Relaxed surfaces of Ti2CSb (P63/mmc)

Miller indices refer to the conventional cell with roughly a = 3.3 Å, c = 13.1 Å. A slab's termination, or an adsorbate's site, needn't be the most stable one. Unless it was free, the lattice is the bulk crystal's, which may come from another functional.

A (0001) slab with Sb beyond the crystal's formula (C2Sb3Ti4), relaxed in r2SCAN:
9
Lattice="3.2388 0 0 -1.6194 2.8049 0 0 0 27.8424" pbc="T T F"
Sb 0 1.87 7.238
Ti 1.619 0.935 9.544
C 0 0 10.636
Ti 0 1.87 11.744
Sb 1.619 0.935 13.921
Ti 0 1.87 16.098
C 0 0 17.206
Ti 1.619 0.935 18.298
Sb 0 1.87 20.604
